Relaxed structures from a DFT study of interstitial H near the interface of amorphous HfO2 on amorphous InGaZn4O7

They can include metastable forms and reference structures, such as a clean host or a free molecule. Learned potentials proposed many of the starting structures, and made any amorphous part.

A periodic cell (Ga11HHf40In11O157Zn44, charge +1), relaxed in r2SCAN:
264
Lattice="11 0 0 0 11 0 0 0 26.5684" pbc="T T T"
O 4.391 8.594 0.131
O 10.946 7.104 0.551
O 2.948 6.455 0.659
In 1.465 2.51 0.846
O 6.765 8.963 0.93
O 9.712 9.485 0.878
Zn 7.331 7.105 1.118
Zn 0.141 10.783 1.056
O 6.172 5.543 1.313
Zn 5.901 1.787 1.437
Zn 2.86 8.357 1.443
O 1.869 9.964 1.417
O 1.274 4.469 1.481
O 5.168 10.973 1.523
In 7.986 10.505 1.593
O 10.852 1.566 2.026
Zn 4.427 6.013 1.972
Zn 3.319 0.055 2.137
Zn 10.171 7.922 2.177
O 7.798 1.44 2.313
O 2.623 1.854 2.471
Zn 5.524 9.145 2.522
O 5.404 3.236 2.586
O 8.903 4.131 2.663
Zn 6.928 4.365 2.69
Ga 9.296 2.366 2.769
O 8.425 7.26 2.78
O 4.223 7.8 2.87
Zn 1.469 5.183 3.217
O 3.449 5.417 3.603
O 0.117 6.528 3.645
O 7.037 9.964 3.586
Zn 0.981 1.847 3.712
In 3.73 3.216 3.731
O 10.25 9.194 3.91
O 3.991 10.586 3.997
In 9.054 5.712 4.11
Zn 5.784 0.262 4.375
O 1.716 3.527 4.439
Zn 8.201 8.678 4.416
O 9.953 1.899 4.514
O 7.101 4.893 4.612
Ga 3.604 7.045 4.603
O 2.187 8.374 4.567
Zn 10.126 10.962 4.707
Ga 0.401 7.978 4.762
O 5.021 2.074 5.035
O 1.269 0.316 5.091
Ga 2.737 10.051 5.16
Zn 6.36 3.381 5.457
O 8.288 7.213 5.657
O 5.05 7.398 5.691
Zn 1.058 4.7 5.906
O 10.062 4.98 5.857
Zn 9.56 3.09 6.099
Zn 6.534 6.165 6.068
O 8.902 10.448 6.119
O 2.389 6.112 6.225
O 6.005 10.88 6.382
Ga 1.189 1.374 6.637
O 0.106 7.969 6.577
O 7.762 2.457 6.737
Zn 5.37 9.013 6.695
Zn 4.675 1.338 6.78
Ga 7.682 0.543 6.937
O 0.457 3.013 6.928
O 5.354 4.52 6.852
O 3.287 9.519 6.882
In 9.48 6.593 7.307
Zn 10.195 9.601 7.345
O 2.855 1.163 7.407
Zn 3.727 5.338 7.445
Zn 2.012 7.719 7.512
O 0.151 0.304 7.729
O 7.644 5.55 7.941
O 6.35 8.384 8.299
In 6.585 3.687 8.403
O 5.218 2.058 8.529
Ga 2.663 10.506 8.465
Zn 0.64 3.909 8.71
O 10.676 5.589 8.74
O 9.387 8.422 8.723
O 7.689 0.323 8.755
O 3.495 6.941 8.762
O 2.599 4.185 8.893
O 1.496 9.113 8.873
Zn 3.335 2.412 9.236
Zn 4.618 8.404 9.381
Ga 0.251 0.963 9.456
In 6.74 6.512 9.541
Zn 5.74 0.583 9.639
O 4.19 10.298 9.606
O 10.664 2.631 9.819
In 7.698 9.394 9.768
O 2.063 0.851 9.855
O 5.33 4.964 9.921
In 10.915 8.954 10.255
Zn 8.249 1.409 10.429
O 7.353 3.177 10.426
In 3.281 5.592 10.398
O 10.11 10.904 10.376
Ga 10.251 5.913 10.469
O 6.074 8.068 10.787
O 8.396 6.135 10.875
O 6.905 0.027 11.104
O 4.1 2.182 11.124
O 0.471 7.143 11.091
Zn 5.558 3.525 11.352
In 3.293 0.035 11.536
O 8.92 8.897 11.471
Zn 8.347 4.321 11.713
Zn 10.726 2.661 11.775
O 10.37 4.581 11.763
O 3.65 7.094 11.885
O 1.545 9.881 11.96
O 2.305 4.7 12.081
Zn 1.984 8.028 12.16
Zn 9.451 10.628 12.232
O 9.068 1.587 12.299
Zn 2.696 2.769 12.332
Ga 5.123 8.038 12.424
Zn 8.368 7.396 12.507
O 4.716 9.8 12.575
O 1.025 1.897 12.949
O 5.319 4.663 12.935
Zn 6.408 10.769 12.937
Zn 0.581 5.466 13.058
H 6.17 6.125 13.063
O 6.502 7.049 13.282
O 3.606 0.831 13.554
O 8.157 4.041 13.633
Zn 3.537 5.14 13.615
Zn 1.033 10.888 13.712
O 6.456 1.652 13.804
O 1.394 7.129 13.766
Ga 8.263 2.207 13.869
O 9.521 6.671 13.891
O 10.181 9.961 13.884
O 3.07 3.207 14.313
Zn 10.747 8.121 14.343
O 7.13 9.535 14.28
Zn 6.401 4.477 14.502
Zn 4.024 10.128 14.572
O 10.96 4.274 14.653
O 4.5 8.162 14.718
Hf 4.718 1.988 14.796
O 2.122 9.679 14.915
Hf 1.213 2.726 14.956
O 9.264 1.468 15.203
Hf 9.276 5.247 15.334
O 3.097 5.725 15.427
Hf 8.722 10.278 15.389
Hf 2.539 7.676 15.45
Hf 6.47 7.818 15.549
O 0.994 0.892 15.576
O 7.236 5.892 15.607
O 5.231 3.691 15.923
O 4.682 0.548 16.128
O 8.436 8.321 16.135
O 0.621 7.842 16.169
O 8.184 3.752 16.258
O 7.494 0.42 16.554
O 10.265 9.953 16.597
O 1.922 3.297 16.78
Hf 1.309 10.276 16.874
O 5.31 6.476 17.042
Hf 3.405 4.675 17.147
O 9.774 5.997 17.126
O 5.872 9.012 17.062
Hf 8.716 2.032 17.244
O 2.889 8.756 17.209
Hf 6.64 4.712 17.466
Hf 10.09 7.998 17.485
Hf 5.858 0 17.749
O 1.952 0.692 18.071
O 10.261 3.494 18.062
Hf 4.44 7.879 18.232
O 10.158 0.998 18.276
O 2.941 6.215 18.325
O 7.262 2.856 18.375
Hf 0.915 2.298 18.51
O 4.891 4.176 18.451
O 0.337 9.362 18.648
O 7.69 5.809 18.777
O 8.745 8.654 18.928
O 7.509 0.28 19.027
O 4.737 9.818 19.024
O 5.082 1.44 19.214
O 2.316 3.789 19.209
Hf 9.596 5.098 19.201
O 0.249 6.787 19.294
Hf 9.375 10.585 19.589
O 5.633 7.371 19.847
Hf 4.174 3.187 20.099
Hf 1.818 5.636 20.124
Hf 7.663 7.675 20.321
Hf 7.223 1.975 20.367
O 8.668 3.634 20.401
Hf 1.078 8.761 20.385
O 0.646 1.968 20.501
O 2.755 7.544 20.606
O 2.392 10.296 20.58
Hf 4.353 10.943 20.595
O 10.967 4.64 20.738
O 9.008 1.114 20.851
O 8.986 6.388 20.954
O 5.886 3.408 21.098
O 10.885 10.326 21.063
O 3.339 1.65 21.206
O 3.554 4.948 21.197
O 8.356 9.501 21.295
O 6.165 0.495 21.444
Hf 10.044 2.734 21.57
Hf 4.69 7.36 21.69
Hf 1.58 0.7 21.869
O 4.703 9.423 21.924
O 10.966 7.965 22.058
O 6.707 7.971 22.173
O 1.401 5.915 22.32
Hf 10.197 5.892 22.512
O 5.74 5.864 22.642
O 7.822 2.506 22.653
Hf 6.595 10.02 22.742
O 10.833 1.137 22.947
O 1.708 3.207 22.934
Hf 9.892 9.847 22.863
Hf 6.529 4.049 22.983
O 1.625 9.707 23.028
O 10.29 3.932 23.208
Hf 2.93 4.632 23.152
O 3.564 7.27 23.372
O 8.267 5.467 23.458
Hf 1.539 7.691 23.473
O 4.612 3.455 23.627
O 8.287 10.867 23.569
O 2.358 0.968 23.806
O 8.848 8.234 23.776
Hf 7.104 7.059 24.112
O 5.724 0.571 24.237
Hf 0.529 2.445 24.5
O 10.949 6.703 24.479
O 6.069 8.875 24.518
Hf 7.747 1.487 24.662
O 10.769 9.668 24.758
Hf 4.061 1.863 24.866
Zn 9.131 4.119 24.914
O 2.444 5.656 24.855
O 7.174 3.556 24.973
Hf 1.839 10.409 25.041
O 9.537 2.079 25.106
O 5.592 6.089 25.253
O 2.133 8.383 25.297
Hf 3.903 7.133 25.482
O 2.394 2.908 25.577
O 10.979 4.088 25.744
Hf 9.844 8.089 25.656
O 3.665 0.012 25.781
O 8.178 6.999 25.92
O 0.808 0.88 26.057
Hf 5.56 10.165 26.078
O 7.288 0.372 26.321
Zn 5.905 4.384 26.277
O 5.107 2.589 26.385
Hf 1.085 5.629 26.41

A periodic cell (Ga11HHf40In11O157Zn44, charge +1), relaxed in r2SCAN:
264
Lattice="11 0 0 0 11 0 0 0 26.5684" pbc="T T T"
O 4.392 8.607 0.143
O 10.953 7.107 0.55
O 2.952 6.466 0.665
In 1.469 2.503 0.848
O 6.776 8.962 0.918
O 9.716 9.486 0.873
Zn 0.154 10.776 1.048
Zn 7.338 7.101 1.109
O 6.173 5.54 1.313
Zn 5.904 1.788 1.437
O 1.289 4.465 1.479
Zn 2.858 8.357 1.451
O 1.864 9.957 1.469
O 5.172 10.973 1.529
In 7.991 10.505 1.586
O 10.859 1.559 2.024
Zn 4.426 6.006 1.97
Zn 3.325 0.048 2.149
Zn 10.17 7.919 2.173
O 7.8 1.434 2.313
O 2.626 1.848 2.477
Zn 5.535 9.133 2.503
O 5.413 3.227 2.608
O 8.909 4.119 2.663
Zn 6.937 4.361 2.678
Ga 9.302 2.353 2.766
O 8.426 7.248 2.777
O 4.239 7.792 2.877
Zn 1.468 5.167 3.222
O 3.449 5.41 3.611
O 7.043 9.95 3.583
Zn 0.984 1.828 3.715
In 3.728 3.205 3.734
O 0.114 6.504 3.65
O 10.255 9.169 3.907
O 3.984 10.566 4.009
In 9.056 5.699 4.109
Zn 5.779 0.226 4.378
O 1.714 3.513 4.445
Zn 8.203 8.665 4.421
O 9.952 1.871 4.51
O 7.104 4.874 4.611
Ga 3.618 7.04 4.595
O 2.186 8.345 4.573
Zn 10.13 10.934 4.707
Ga 0.398 7.952 4.766
O 5.013 2.042 5.037
O 1.265 0.292 5.096
Ga 2.729 10.024 5.165
Zn 6.35 3.353 5.417
O 8.28 7.194 5.659
O 5.041 7.372 5.718
Zn 1.047 4.675 5.917
O 10.051 4.953 5.859
Zn 9.556 3.062 6.086
Zn 6.531 6.14 6.062
O 8.903 10.403 6.113
O 2.37 6.085 6.26
O 5.995 10.842 6.392
Ga 1.176 1.34 6.645
O 0.091 7.939 6.577
O 7.756 2.416 6.723
Zn 5.352 8.98 6.736
Zn 4.667 1.308 6.777
O 5.345 4.487 6.841
Ga 7.682 0.496 6.926
O 0.443 2.979 6.929
O 3.272 9.485 6.889
In 9.472 6.567 7.309
O 2.847 1.13 7.415
Zn 3.715 5.293 7.445
Zn 10.186 9.561 7.368
Zn 1.99 7.671 7.531
O 0.133 0.269 7.732
O 7.628 5.525 7.935
In 6.61 3.642 8.345
O 6.336 8.354 8.35
O 5.223 2.027 8.531
Ga 2.641 10.452 8.47
O 7.692 0.262 8.743
Zn 0.617 3.872 8.715
O 10.664 5.558 8.738
O 3.491 6.908 8.812
O 9.393 8.383 8.756
O 2.586 4.134 8.863
O 1.469 9.064 8.878
Zn 3.293 2.345 9.191
Ga 0.228 0.919 9.462
In 6.712 6.463 9.548
Zn 4.618 8.366 9.454
Zn 5.757 0.49 9.565
O 4.182 10.258 9.595
O 2.035 0.782 9.85
O 10.655 2.589 9.827
In 7.706 9.331 9.809
O 5.314 4.905 9.967
In 10.923 8.927 10.316
Zn 8.273 1.359 10.406
O 7.377 3.13 10.368
In 3.238 5.529 10.391
O 10.081 10.871 10.394
Ga 10.226 5.901 10.46
O 8.375 6.123 10.868
O 6.038 7.971 10.853
O 4.032 2.1 11.083
O 0.483 7.091 11.104
O 6.897 10.996 11.088
Zn 5.564 3.259 11.165
O 8.906 8.848 11.523
In 3.294 10.989 11.536
Zn 8.325 4.299 11.683
O 10.326 4.549 11.741
Zn 10.72 2.642 11.79
O 1.554 9.811 11.941
O 2.201 4.649 12.013
O 3.69 6.91 12.069
H 5.402 5.323 12.247
Zn 2.042 7.974 12.16
Zn 9.373 10.621 12.245
O 9.035 1.604 12.298
Zn 2.681 2.749 12.321
O 4.694 9.733 12.549
Zn 8.247 7.35 12.561
Ga 5.166 7.954 12.566
O 5.182 4.535 12.766
Zn 6.348 10.784 12.918
O 1.024 1.863 12.959
Zn 0.421 5.542 13.056
O 3.66 0.859 13.537
O 6.502 7.018 13.463
O 8.075 4.11 13.605
Zn 3.31 5.261 13.553
O 6.426 1.694 13.724
Zn 1.015 10.912 13.703
O 1.387 7.144 13.773
Ga 8.211 2.278 13.855
O 9.575 6.651 13.86
O 10.19 9.999 13.874
O 3.078 3.26 14.265
Zn 6.37 4.893 14.327
Zn 10.729 8.158 14.325
O 7.119 9.633 14.294
O 10.948 4.273 14.648
Zn 4.031 10.189 14.571
O 4.482 8.239 14.748
Hf 4.75 2.08 14.782
O 2.116 9.752 14.915
Hf 1.234 2.765 14.957
O 9.233 1.513 15.165
Hf 9.301 5.279 15.376
O 3.082 5.791 15.403
Hf 8.726 10.349 15.371
Hf 2.533 7.749 15.453
Hf 6.502 7.862 15.519
O 0.97 0.955 15.608
O 7.317 5.958 15.694
O 5.297 3.842 15.775
O 4.709 0.669 16.139
O 8.464 8.371 16.097
O 0.611 7.921 16.154
O 8.232 3.783 16.252
O 7.511 0.465 16.567
O 10.251 10.027 16.604
O 1.961 3.353 16.766
Hf 1.297 10.333 16.883
O 5.293 6.501 17.015
O 5.871 9.066 17.041
Hf 3.425 4.759 17.121
O 9.822 6.049 17.147
Hf 8.743 2.067 17.226
O 2.878 8.8 17.219
Hf 6.651 4.718 17.413
Hf 10.081 8.064 17.471
Hf 5.867 0.043 17.742
O 10.286 3.539 18.049
O 1.965 0.737 18.081
Hf 4.462 7.928 18.206
O 10.164 1.045 18.293
O 7.265 2.859 18.34
O 2.954 6.257 18.334
O 4.892 4.155 18.385
Hf 0.929 2.345 18.512
O 0.318 9.415 18.647
O 7.687 5.811 18.753
O 8.734 8.678 18.917
O 7.504 0.281 19.039
O 4.744 9.855 19.017
O 5.101 1.468 19.224
O 2.313 3.822 19.225
Hf 9.585 5.122 19.2
O 0.287 6.855 19.336
Hf 9.379 10.611 19.583
O 5.631 7.4 19.835
Hf 4.179 3.213 20.075
Hf 1.823 5.667 20.135
Hf 7.217 1.986 20.349
Hf 7.66 7.702 20.317
O 8.668 3.64 20.374
Hf 1.068 8.769 20.378
O 0.639 1.999 20.502
O 2.748 7.57 20.639
O 2.392 10.317 20.568
Hf 4.352 10.965 20.591
O 10.956 4.673 20.74
O 9.001 1.126 20.855
O 8.981 6.408 20.941
O 5.891 3.432 21.083
O 10.884 10.342 21.063
O 3.335 1.681 21.182
O 3.576 4.985 21.19
O 8.358 9.514 21.293
O 6.162 0.519 21.452
Hf 10.03 2.748 21.57
Hf 4.688 7.374 21.682
Hf 1.579 0.72 21.85
O 4.701 9.44 21.918
O 10.96 7.981 22.062
O 6.704 7.987 22.169
O 1.405 5.928 22.322
Hf 10.202 5.907 22.5
O 7.837 2.529 22.646
O 5.744 5.88 22.645
Hf 6.589 10.037 22.741
O 10.84 1.156 22.945
O 1.727 3.24 22.948
Hf 9.888 9.861 22.858
Hf 6.534 4.062 22.971
O 1.632 9.721 23.014
Hf 2.954 4.662 23.149
O 10.297 3.946 23.205
O 8.271 5.482 23.444
O 3.57 7.271 23.372
Hf 1.544 7.708 23.463
O 4.624 3.466 23.627
O 8.285 10.883 23.566
O 2.372 0.984 23.788
O 8.842 8.251 23.779
Hf 7.104 7.07 24.106
O 5.725 0.58 24.238
Hf 0.538 2.465 24.494
O 10.959 6.716 24.474
O 6.059 8.882 24.518
Hf 7.752 1.5 24.662
O 10.776 9.672 24.748
Hf 4.063 1.876 24.864
Zn 9.135 4.134 24.905
O 2.459 5.661 24.865
O 7.178 3.57 24.965
Hf 1.843 10.424 25.014
O 9.541 2.091 25.102
O 5.595 6.104 25.258
O 2.145 8.402 25.287
Hf 3.907 7.15 25.483
O 2.397 2.909 25.586
Hf 9.85 8.092 25.648
O 10.981 4.1 25.742
O 3.663 0.022 25.779
O 8.186 6.995 25.914
O 0.813 0.88 26.05
Hf 5.558 10.175 26.075
O 7.288 0.382 26.32
Zn 5.907 4.392 26.265
O 5.113 2.596 26.388
Hf 1.093 5.631 26.411

A periodic cell (Ga11HHf40In11O157Zn44, charge +1), relaxed in r2SCAN:
264
Lattice="11 0 0 0 11 0 0 0 26.5684" pbc="T T T"
O 4.387 8.615 0.147
O 10.951 7.112 0.549
O 2.953 6.469 0.665
In 1.476 2.504 0.85
O 6.777 8.965 0.91
O 9.717 9.492 0.867
Zn 7.342 7.105 1.108
Zn 0.157 10.777 1.05
O 6.177 5.545 1.31
Zn 5.912 1.791 1.43
O 1.292 4.466 1.479
Zn 2.858 8.358 1.458
O 1.864 9.959 1.478
O 5.177 10.976 1.53
In 7.992 10.508 1.581
O 10.869 1.56 2.022
Zn 4.431 6.011 1.967
Zn 3.33 0.047 2.15
Zn 10.174 7.927 2.169
O 7.809 1.436 2.314
O 2.636 1.849 2.473
Zn 5.54 9.131 2.5
O 5.432 3.228 2.608
O 8.927 4.12 2.651
Zn 6.955 4.365 2.664
Ga 9.313 2.353 2.761
O 8.433 7.249 2.773
O 4.243 7.793 2.876
Zn 1.479 5.168 3.22
O 3.46 5.408 3.606
O 0.125 6.506 3.643
O 7.052 9.948 3.574
Zn 0.995 1.827 3.713
In 3.739 3.206 3.725
O 10.263 9.171 3.901
O 3.994 10.565 4.006
In 9.074 5.7 4.1
Zn 5.791 0.227 4.367
O 1.727 3.513 4.439
Zn 8.212 8.668 4.42
O 9.969 1.87 4.504
O 7.126 4.875 4.596
Ga 3.625 7.037 4.598
O 2.195 8.344 4.565
Zn 10.139 10.934 4.707
Ga 0.408 7.955 4.757
O 5.022 2.041 5.027
O 1.278 0.289 5.09
Ga 2.742 10.02 5.162
Zn 6.359 3.353 5.383
O 8.294 7.192 5.653
O 5.058 7.379 5.704
Zn 1.068 4.676 5.912
O 10.072 4.954 5.851
Zn 6.547 6.145 6.045
Zn 9.582 3.061 6.076
O 8.909 10.394 6.107
O 2.397 6.085 6.25
O 6.01 10.837 6.378
Ga 1.191 1.338 6.638
O 0.103 7.936 6.568
O 7.782 2.409 6.698
Zn 5.372 8.98 6.727
Zn 4.684 1.3 6.767
O 5.385 4.508 6.816
Ga 7.691 0.489 6.926
O 0.466 2.98 6.923
O 3.285 9.479 6.883
In 9.493 6.569 7.301
O 2.862 1.123 7.409
Zn 3.742 5.283 7.439
Zn 10.197 9.556 7.362
Zn 1.999 7.656 7.53
O 0.128 0.275 7.714
O 7.672 5.526 7.944
In 6.674 3.635 8.289
O 6.362 8.342 8.339
O 5.259 2.044 8.492
Ga 2.652 10.438 8.463
O 7.691 0.264 8.744
Zn 0.662 3.881 8.705
O 10.717 5.576 8.723
O 2.628 4.133 8.833
O 3.504 6.9 8.811
O 9.404 8.386 8.755
O 1.469 9.054 8.864
Zn 3.293 2.331 9.162
Ga 0.233 0.923 9.443
Zn 4.64 8.356 9.421
Zn 5.741 0.54 9.603
In 6.758 6.46 9.563
O 4.2 10.244 9.579
O 2.031 0.748 9.833
O 10.694 2.603 9.815
In 7.702 9.348 9.795
O 5.348 4.916 9.935
O 7.422 3.124 10.311
In 10.931 8.943 10.311
Zn 8.289 1.348 10.415
In 3.306 5.517 10.391
Ga 10.265 5.906 10.442
O 10.082 10.89 10.391
O 6.035 7.968 10.844
O 8.418 6.112 10.88
O 4.083 2.019 10.99
Zn 5.543 3.294 11.021
O 6.896 0.013 11.105
O 0.465 7.116 11.139
O 8.906 8.874 11.507
In 3.313 10.954 11.512
Zn 8.393 4.243 11.626
O 10.398 4.547 11.716
Zn 10.792 2.633 11.772
O 1.565 9.789 11.938
O 2.374 4.527 11.965
O 3.679 6.873 12.113
Zn 2.028 7.949 12.186
O 9.074 1.616 12.317
Zn 9.386 10.633 12.252
Zn 2.811 2.652 12.381
Zn 8.283 7.379 12.541
Ga 5.154 7.928 12.547
O 4.7 9.718 12.574
Zn 6.363 10.784 12.946
O 1.048 1.832 12.959
O 5.432 3.783 12.987
H 6.065 3.022 13.139
Zn 0.224 5.593 13.133
O 6.521 7.012 13.423
O 3.719 0.916 13.478
O 8.173 4.107 13.565
Zn 3.034 5.32 13.591
Zn 1.026 10.877 13.693
O 1.407 7.057 13.796
O 6.531 1.65 13.865
Ga 8.312 2.283 13.917
O 9.566 6.659 13.885
O 10.191 9.975 13.877
Zn 6.469 5.11 13.987
O 2.988 3.258 14.342
O 7.139 9.597 14.29
Zn 10.751 8.153 14.38
Zn 4.043 10.215 14.571
O 10.893 4.261 14.666
Hf 4.732 2.16 14.804
O 4.502 8.22 14.758
O 2.14 9.698 14.885
Hf 1.155 2.715 14.956
O 9.332 1.511 15.222
Hf 9.251 5.252 15.411
Hf 8.729 10.322 15.384
O 3.084 5.771 15.453
Hf 2.571 7.736 15.501
O 1.019 0.88 15.582
O 7.25 5.899 15.626
Hf 6.484 7.855 15.556
O 5.107 3.779 16.004
O 4.69 0.652 16.094
O 8.468 8.342 16.11
O 8.184 3.739 16.236
O 0.63 7.899 16.174
O 7.501 0.467 16.532
O 10.262 9.992 16.605
O 1.854 3.317 16.781
Hf 1.309 10.318 16.892
O 5.349 6.571 17.025
O 5.88 9.096 17.047
Hf 3.378 4.657 17.14
O 9.797 6.033 17.161
O 2.89 8.817 17.229
Hf 8.71 2.045 17.265
Hf 6.59 4.712 17.4
Hf 10.097 8.045 17.499
Hf 5.848 0.063 17.715
O 1.951 0.733 18.087
O 10.234 3.519 18.071
Hf 4.463 7.923 18.232
O 10.168 1.026 18.288
O 2.959 6.257 18.307
O 7.237 2.889 18.358
Hf 0.901 2.335 18.517
O 4.875 4.257 18.49
O 7.663 5.809 18.744
O 0.318 9.421 18.66
O 8.728 8.688 18.915
O 7.522 0.336 18.993
O 4.748 9.872 19.011
O 5.085 1.488 19.22
O 2.31 3.829 19.195
Hf 9.542 5.109 19.208
O 0.283 6.876 19.322
Hf 9.373 10.613 19.589
O 5.631 7.412 19.849
Hf 4.173 3.233 20.101
Hf 1.825 5.685 20.101
Hf 7.654 7.71 20.316
Hf 7.206 2.001 20.354
O 8.644 3.65 20.402
Hf 1.069 8.781 20.389
O 0.635 2.008 20.514
O 2.759 7.579 20.612
O 2.39 10.326 20.568
Hf 4.348 10.979 20.585
O 10.946 4.683 20.733
O 8.993 1.136 20.853
O 8.974 6.416 20.936
O 5.882 3.43 21.111
O 10.879 10.354 21.068
O 3.328 1.683 21.198
O 3.552 4.99 21.194
O 8.351 9.526 21.287
O 6.165 0.518 21.437
Hf 10.025 2.751 21.578
Hf 4.682 7.391 21.691
Hf 1.577 0.725 21.856
O 4.695 9.454 21.92
O 10.95 7.993 22.065
O 6.701 7.999 22.172
O 1.397 5.947 22.313
Hf 10.202 5.91 22.488
O 5.734 5.891 22.646
O 7.827 2.532 22.663
Hf 6.581 10.048 22.743
Hf 9.881 9.872 22.862
O 10.832 1.162 22.951
O 1.714 3.249 22.954
Hf 6.53 4.076 22.982
O 1.636 9.726 23.012
Hf 2.937 4.675 23.149
O 10.288 3.954 23.207
O 8.263 5.492 23.44
O 3.556 7.284 23.372
Hf 1.529 7.714 23.474
O 4.612 3.485 23.636
O 8.278 10.892 23.567
O 2.365 0.994 23.793
O 8.829 8.269 23.785
Hf 7.099 7.079 24.107
O 5.718 0.59 24.234
Hf 0.53 2.471 24.5
O 10.945 6.72 24.473
O 6.046 8.889 24.518
Hf 7.748 1.513 24.662
O 10.778 9.673 24.742
Hf 4.058 1.887 24.862
Zn 9.13 4.149 24.909
O 2.445 5.678 24.863
O 7.176 3.582 24.974
Hf 1.842 10.431 25.015
O 9.536 2.099 25.109
O 5.589 6.113 25.258
O 2.14 8.411 25.294
Hf 3.901 7.161 25.484
O 2.392 2.919 25.587
Hf 9.844 8.098 25.648
O 10.974 4.109 25.743
O 3.66 0.032 25.782
O 8.185 6.993 25.912
O 0.811 0.883 26.051
Hf 5.553 10.183 26.076
O 7.279 0.394 26.322
Zn 5.899 4.401 26.267
O 5.106 2.604 26.389
Hf 1.09 5.635 26.416
